Relaxed structures: In0.625Ga0.375As/Al0.5625Ga0.4375As on In0.125Al0.875As(001)

Each layer is strained to the substrate's lattice, and an alloy is one quasirandom cell.

A superlattice of the two layers (Al13As48Ga18In17), relaxed in r2SCAN:
96
Lattice="8.0865 0 0 0 8.0865 0 0 0 35.2137" pbc="T T T"
Ga 4.038 4.044 0.739
In 0.01 0.001 0.792
In 4.033 0.002 0.799
In 0.013 4.041 0.794
As 5.948 4.045 2.235
As 2.146 4.043 2.276
As 2.019 0.001 2.419
As 6.068 0.001 2.379
In 6.024 2.07 3.91
In 6.024 6.019 3.91
In 2.069 2.067 3.968
In 2.069 6.02 3.967
As 8.061 2.132 5.496
As 8.061 5.956 5.495
As 4.078 2.021 5.62
As 4.078 6.067 5.619
Ga 4.091 0 7.006
In 8.036 0.001 6.983
Ga 4.078 4.044 6.992
Ga 8.037 4.044 6.98
As 2.013 4.044 8.28
As 2.122 0.001 8.392
As 6.055 4.044 8.463
As 5.96 0 8.578
In 2.058 2.063 9.932
Ga 6.021 2.061 9.932
In 2.058 6.025 9.932
Ga 6.021 6.027 9.932
As 7.986 2.023 11.352
As 7.986 6.064 11.353
As 4.138 2.133 11.486
As 4.138 5.954 11.486
In 4.081 0.001 12.972
In 8.04 0.001 12.961
Ga 4.097 4.044 12.999
In 8.056 4.043 12.963
As 2.118 4.043 14.43
As 2.014 0 14.523
As 5.987 4.043 14.522
As 6.065 0.001 14.614
In 2.042 2.048 16.102
In 2.042 6.038 16.101
In 6.051 2.048 16.17
In 6.051 6.039 16.167
As 0.023 2.039 17.746
As 0.021 6.049 17.743
As 4.026 2.023 17.778
As 4.027 6.063 17.776
Al 0.012 4.046 19.131
Al 0.012 8.085 19.103
Al 4.034 8.084 19.144
Ga 4.035 4.045 19.152
As 2.013 0.002 20.527
As 6.075 -0.001 20.505
As 2.016 4.042 20.541
As 6.073 4.043 20.519
Al 2.021 2.021 21.924
Ga 6.068 2.021 21.913
Ga 2.021 6.064 21.925
Ga 6.067 6.064 21.912
As 4.046 2.017 23.308
As 8.086 2.019 23.311
As 4.047 6.069 23.31
As 8.084 6.068 23.314
Al 4.047 0 24.704
Al 8.084 0 24.705
Ga 4.046 4.044 24.695
Ga 8.084 4.044 24.696
As 2.023 0 26.089
As 6.066 0.001 26.091
As 2.02 4.042 26.094
As 6.067 4.04 26.095
Al 2.019 2.019 27.483
Al 6.069 2.018 27.488
Al 2.018 6.066 27.479
Ga 6.067 6.064 27.481
As 0.001 2.013 28.884
As 4.044 2.018 28.867
As 0.001 6.073 28.883
As 4.042 6.067 28.867
Al -0.001 4.044 30.256
Ga 4.046 4.045 30.256
Al 0 8.085 30.296
Al 4.046 8.085 30.263
As 2.023 4.04 31.639
As 6.064 4.042 31.645
As 2.043 -0.001 31.668
As 6.046 0 31.674
Al 2.041 2.033 33.048
Ga 2.041 6.048 33.047
Ga 6.046 2.035 33.061
Ga 6.047 6.05 33.058
As 0.009 2.023 34.389
As 0.006 6.062 34.394
As 4.035 2.1 34.471
As 4.038 5.989 34.473
